Relaxed structures from a DFT study of Cd on Ga's site in GaAlAs2 (P-4m2)

They can include metastable forms and reference structures, such as a clean host or a free molecule. Learned potentials proposed many of the starting structures, and made any amorphous part.

A periodic cell (Al12As24CdGa11, charge -1), relaxed in r2SCAN:
48
Lattice="-4.0142 -8.0284 -5.6691 4.0142 -8.0284 5.6691 -8.0284 4.0142 5.6691" pbc="T T T"
Al -2.007 -10.069 -2.815
Al -6.008 -5.989 -2.823
Al -2.004 -5.98 -2.815
As -1.998 -12.073 -1.419
As -6.019 -8.024 -1.437
As -1.999 -8.021 -1.45
As -5.998 -3.992 -1.405
As -1.982 -3.988 -1.407
Ga -0.015 -12.046 0.023
Ga -8.021 -8.029 -0.004
Ga -4 -8.02 -0.025
Ga -0.01 -8.031 -0.011
Ga -8.009 -4.006 -0.013
Ga -3.99 -3.997 0.003
Ga 0.007 -4.009 0.025
As -4.001 -10.025 1.384
As -0.014 -10.031 1.393
As -8.031 -6.019 1.419
As -4.015 -6.02 1.412
As -0.019 -6.03 1.391
As -8.031 -2.007 1.427
As -4.007 -1.993 1.423
As 0.013 -13.947 1.509
As 0.006 -2.112 1.515
Al -5.992 -10.038 2.812
Al -2.009 -10.033 2.824
Al 1.976 -10.035 2.815
Al -6.025 -6.025 2.831
Al -2.012 -6.03 2.831
Al 1.971 -6.037 2.814
Al -6.016 -1.998 2.832
Al -2.001 -2.034 2.853
As -5.901 -12.039 4.155
As -6.044 -8.034 4.238
As -2.05 -8.034 4.242
As 1.903 -8.039 4.154
As -6.024 -4.013 4.24
As -6.019 0.006 4.246
As -2.03 -4.037 4.261
Ga -0.015 -8.035 5.626
Ga -4.044 -8.031 5.669
Ga -4.025 -4.024 5.688
Ga 0.001 -4.03 5.66
As -4.019 -6.031 7.101
As 0.022 -6.046 7.069
As -4.019 -2.007 7.096
Al -1.972 -6.018 8.485
Cd -4.008 -4.017 11.33

A periodic cell (Al24As48CdGa23, charge -1), relaxed in r2SCAN:
96
Lattice="8.0284 0 -11.3381 4.0142 12.0426 -5.6691 8.0284 4.0142 11.3381" pbc="T T T"
Al 10.045 10.007 -14.164
As 10.039 12.042 -12.777
As 14.038 12.037 -12.781
As 10.025 8.012 -12.746
Ga 8.028 4.035 -11.303
Ga 8.028 8.03 -11.337
Ga 12.044 8.022 -11.34
Ga 8.043 12.043 -11.344
Ga 12.038 12.042 -11.349
As 12.038 6.017 -9.909
As 8.021 6.051 -9.907
As 8.042 10.031 -9.94
As 12.049 10.034 -9.921
As 16.045 14.031 -9.938
As 8.028 2.114 -9.838
Al 6.03 2.036 -8.492
Al 10.027 2.035 -8.491
Al 6.021 6.037 -8.492
Al 10.029 6.029 -8.497
Al 6.051 10.05 -8.514
Al 10.038 10.049 -8.515
Al 14.055 10.039 -8.505
As 6.133 12.043 -7.16
As 6.009 4.036 -7.078
As 10.054 4.032 -7.07
As 6.013 8.044 -7.087
As 10.025 8.048 -7.101
As 14.048 8.031 -7.092
As 10.078 12.046 -7.087
As 14.073 12.048 -7.092
Ga 4.016 4.016 -5.668
Ga 8.027 4.021 -5.672
Ga 8.019 8.038 -5.671
Ga 12.028 8.043 -5.684
Ga 8.056 12.045 -5.692
Ga 12.072 12.045 -5.667
Ga 16.078 12.045 -5.664
Ga 12.046 4.029 -5.646
Ga 4.018 8.01 -5.637
As 4.025 2.015 -4.269
As 8.027 2.008 -4.255
As 12.033 6.054 -4.255
As 4.006 5.995 -4.238
As 8.017 6.028 -4.245
As 4.015 9.928 -4.172
As 8.024 10.042 -4.247
As 12.045 10.037 -4.243
As 16.057 10.033 -4.242
As 12.044 14.05 -4.242
As 16.062 14.055 -4.249
Al 2.035 1.995 -2.843
Al 6.021 2.004 -2.841
Al 10.033 2.011 -2.843
Al 2.006 6.009 -2.822
Al 6.013 6.016 -2.827
Al 10.026 6.024 -2.837
Al 14.026 6.021 -2.838
Al 6.013 10.003 -2.826
Al 10.03 10.034 -2.838
Al 14.05 10.031 -2.825
Al 14.057 14.051 -2.836
As 13.939 4.015 -1.501
As 1.993 4.003 -1.416
As 6.003 4.005 -1.42
As 9.998 4.016 -1.423
As 6.043 8.012 -1.397
As 10.038 8.027 -1.418
As 14.058 8.027 -1.412
As 10.033 12.043 -1.426
As 14.045 12.045 -1.42
Ga 3.996 4.007 0.004
Ga 8.005 4.011 -0.002
Ga 12.021 4.014 -0.027
Cd 16.055 4.016 -0.001
Ga 8.04 8.014 0.021
Ga 12.049 8.024 0.004
Ga 8.009 12.036 -0.023
Ga 12.037 12.047 0.006
As 4.01 2.002 1.425
As 8.034 6.009 1.438
As 12.049 6.014 1.421
As 8.032 10.037 1.422
As 12.044 10.036 1.426
As 12.044 14.051 1.434
Al 6.016 2.012 2.834
Al 6.019 6.018 2.841
Al 10.048 6.017 2.839
Al 10.036 10.043 2.841
Al 10.009 14.056 2.823
As 10.033 8.029 4.247
As 6.021 4.015 4.259
As 10.041 4.012 4.253
As 10.05 12.049 4.25
Ga 8.033 4.014 5.68
Ga 8.027 8.021 5.676
As 8.029 6.019 7.104

A periodic cell (Al12As24CdGa11, charge -1), relaxed in HSE06:
48
Lattice="-4.0142 -8.0284 -5.6691 4.0142 -8.0284 5.6691 -8.0284 4.0142 5.6691" pbc="T T T"
Al -2.009 -10.071 -2.819
Al -6.007 -5.992 -2.827
Al -2.007 -5.977 -2.81
As -1.996 -8.025 -1.455
As -1.999 -12.075 -1.418
As -6.018 -8.025 -1.438
As -6.005 -3.997 -1.403
As -1.973 -3.98 -1.406
Ga -0.016 -12.057 0.025
Ga -3.997 -8.014 -0.029
Ga -0.009 -8.026 -0.011
Ga -8.015 -3.996 -0.009
Ga -3.989 -4.003 -0.003
Ga 0.01 -4.006 0.031
As -4.001 -10.015 1.385
As -0.02 -10.033 1.384
As -8.033 -6.017 1.415
As -4.018 -6.018 1.414
As -0.018 -6.029 1.397
As -8.037 -1.996 1.431
As -4.005 -2.003 1.424
As 0.015 -13.964 1.505
As 0.007 -2.096 1.506
Al -5.99 -10.043 2.815
Al -2.009 -10.035 2.826
Al 1.969 -10.032 2.811
Al -6.028 -6.028 2.831
Al -2.014 -6.026 2.833
Al 1.977 -6.038 2.815
Al -6.018 -1.995 2.83
Al -1.997 -2.034 2.85
As -5.912 -12.042 4.164
As -6.045 -8.037 4.24
As -2.044 -8.033 4.241
As 1.913 -8.04 4.157
As -6.024 -4.013 4.234
As -6.02 0.01 4.245
As -2.035 -4.032 4.265
Ga -0.008 -8.043 5.626
Ga -4.042 -8.026 5.667
Ga -4.031 -4.033 5.691
Ga 0 -4.023 5.663
Ga -4.008 -0.004 5.668
As -4.019 -6.036 7.111
As 0.026 -6.048 7.06
As -4.014 -2.013 7.095
Al -1.966 -6.014 8.484
Cd -4.01 -4.016 11.329

A periodic cell (Al12As24CdGa11, net moment 1 μB), relaxed in HSE06:
48
Lattice="-4.0142 -8.0284 -5.6691 4.0142 -8.0284 5.6691 -8.0284 4.0142 5.6691" pbc="T T T"
Al -6.034 -5.993 -2.812
As -2.009 -12.075 -1.42
As -6.025 -8.022 -1.423
As -1.998 -8.017 -1.437
As -5.996 -3.983 -1.403
As -1.992 -3.971 -1.406
Ga -8.024 -8.025 0.006
Ga -4.004 -8.011 -0.024
Ga -8.005 -3.998 -0.015
Ga -3.994 -3.999 0.007
As -4.004 -10.019 1.382
As -0.015 -10.037 1.399
As -8.028 -6.009 1.419
As -4.019 -6.017 1.415
As -0.018 -6.015 1.4
As -8.024 -1.996 1.428
As -4.011 -1.989 1.423
As 0.008 -13.933 1.542
As 0.003 -2.105 1.544
Al -5.989 -10.038 2.804
Al -2.017 -10.032 2.817
Al -6.026 -6.018 2.827
Al -2.017 -6.02 2.825
Al 1.982 -6.032 2.802
Al -6.016 -1.992 2.83
Al -10.014 -6.042 2.858
Al -10.009 -1.968 2.859
Al -2.022 -2.025 2.863
As -5.909 -12.034 4.173
As -6.03 -8.033 4.233
As -2.046 -8.029 4.234
As 1.903 -8.033 4.167
As -6.021 -4.008 4.239
As -6.01 0.016 4.246
As -2.026 -4.036 4.265
Ga -0.025 -8.034 5.623
Ga -8.029 -4.008 5.646
Ga -8.035 -8.039 5.65
Ga -4.034 -8.026 5.662
Ga -4.025 -4.017 5.68
Ga -0.002 -4.022 5.662
Ga -8.015 0.023 5.662
As -4.011 -6.025 7.095
As 0.016 -6.041 7.069
As -4.012 -2.008 7.097
Al -6.04 -6.014 8.467
Al -1.975 -6.01 8.479
Cd -4.011 -4.01 11.321

A periodic cell (Al12As24CdGa11, charge -1), relaxed in DD-RSH-CAM:
48
Lattice="-4.0142 -8.0284 -5.6691 4.0142 -8.0284 5.6691 -8.0284 4.0142 5.6691" pbc="T T T"
Al -2.009 -10.071 -2.817
Al -6.01 -5.992 -2.826
Al -2.004 -5.976 -2.809
As -1.997 -8.024 -1.462
As -1.997 -12.076 -1.422
As -6.016 -8.025 -1.442
As -6.008 -3.996 -1.407
As -1.97 -3.979 -1.41
Ga -0.016 -12.061 0.026
Ga -3.996 -8.016 -0.029
Ga -0.009 -8.024 -0.013
Ga -8.017 -3.998 -0.006
Ga -3.989 -4.001 -0.005
Ga 0.012 -4.005 0.032
As -4 -10.016 1.393
As -0.021 -10.032 1.385
As -8.033 -6.019 1.423
As -4.018 -6.016 1.416
As -0.019 -6.03 1.403
As -8.037 -1.993 1.433
As -4.005 -2.006 1.432
As 0.015 -13.967 1.515
As 0.006 -2.094 1.513
Al -5.992 -10.042 2.814
Al -2.007 -10.035 2.827
Al 1.967 -10.033 2.81
Al -6.026 -6.027 2.831
Al -2.015 -6.026 2.833
Al 1.978 -6.037 2.813
Al -6.02 -1.996 2.83
Al -1.997 -2.033 2.852
As 1.913 -8.04 4.149
As -5.911 -12.041 4.157
As -6.048 -8.037 4.233
As -2.042 -8.033 4.238
As -6.021 -4.012 4.23
As -6.022 0.01 4.238
As -2.038 -4.033 4.261
Ga -0.006 -8.046 5.627
Ga -4.043 -8.024 5.665
Ga -4.031 -4.035 5.694
Ga -0.001 -4.021 5.661
Ga -4.008 -0.002 5.665
As -4.019 -6.039 7.119
As 0.026 -6.046 7.062
As -4.014 -2.01 7.097
Al -1.964 -6.015 8.482
Cd -4.01 -4.015 11.328

A periodic cell (Al12As24CdGa11, net moment 1 μB), relaxed in DD-RSH-CAM:
48
Lattice="-4.0142 -8.0284 -5.6691 4.0142 -8.0284 5.6691 -8.0284 4.0142 5.6691" pbc="T T T"
Al -6.038 -5.993 -2.81
As -2.008 -12.076 -1.425
As -6.023 -8.022 -1.427
As -1.999 -8.017 -1.443
As -5.998 -3.982 -1.407
As -1.99 -3.97 -1.411
Ga -8.024 -8.024 0.004
Ga -4.002 -8.012 -0.024
Ga -8.007 -4 -0.012
Ga -3.994 -3.997 0.004
As -4.003 -10.02 1.389
As -0.015 -10.037 1.4
As -8.028 -6.012 1.427
As -4.019 -6.015 1.418
As -0.019 -6.015 1.406
As -8.024 -1.993 1.43
As -4.011 -1.991 1.431
As 0.008 -13.933 1.555
As 0.003 -2.105 1.552
Al -5.991 -10.038 2.803
Al -2.014 -10.032 2.817
Al -6.024 -6.017 2.827
Al -2.019 -6.02 2.825
Al 1.983 -6.031 2.8
Al -6.017 -1.993 2.831
Al -10.014 -6.043 2.86
Al -10.006 -1.967 2.861
Al -2.023 -2.025 2.865
As -5.908 -12.033 4.166
As -6.032 -8.033 4.226
As -2.043 -8.029 4.23
As 1.903 -8.033 4.158
As -6.018 -4.008 4.234
As -6.011 0.017 4.238
As -2.029 -4.037 4.261
Ga -0.022 -8.036 5.623
Ga -8.028 -4.006 5.645
Ga -8.034 -8.043 5.651
Ga -4.035 -8.024 5.659
Ga -4.026 -4.02 5.683
Ga -0.002 -4.02 5.66
Ga -8.014 0.024 5.662
As -4.011 -6.028 7.104
As 0.017 -6.04 7.07
As -4.013 -2.006 7.099
Al -6.043 -6.015 8.466
Al -1.973 -6.01 8.478
Cd -4.011 -4.009 11.323
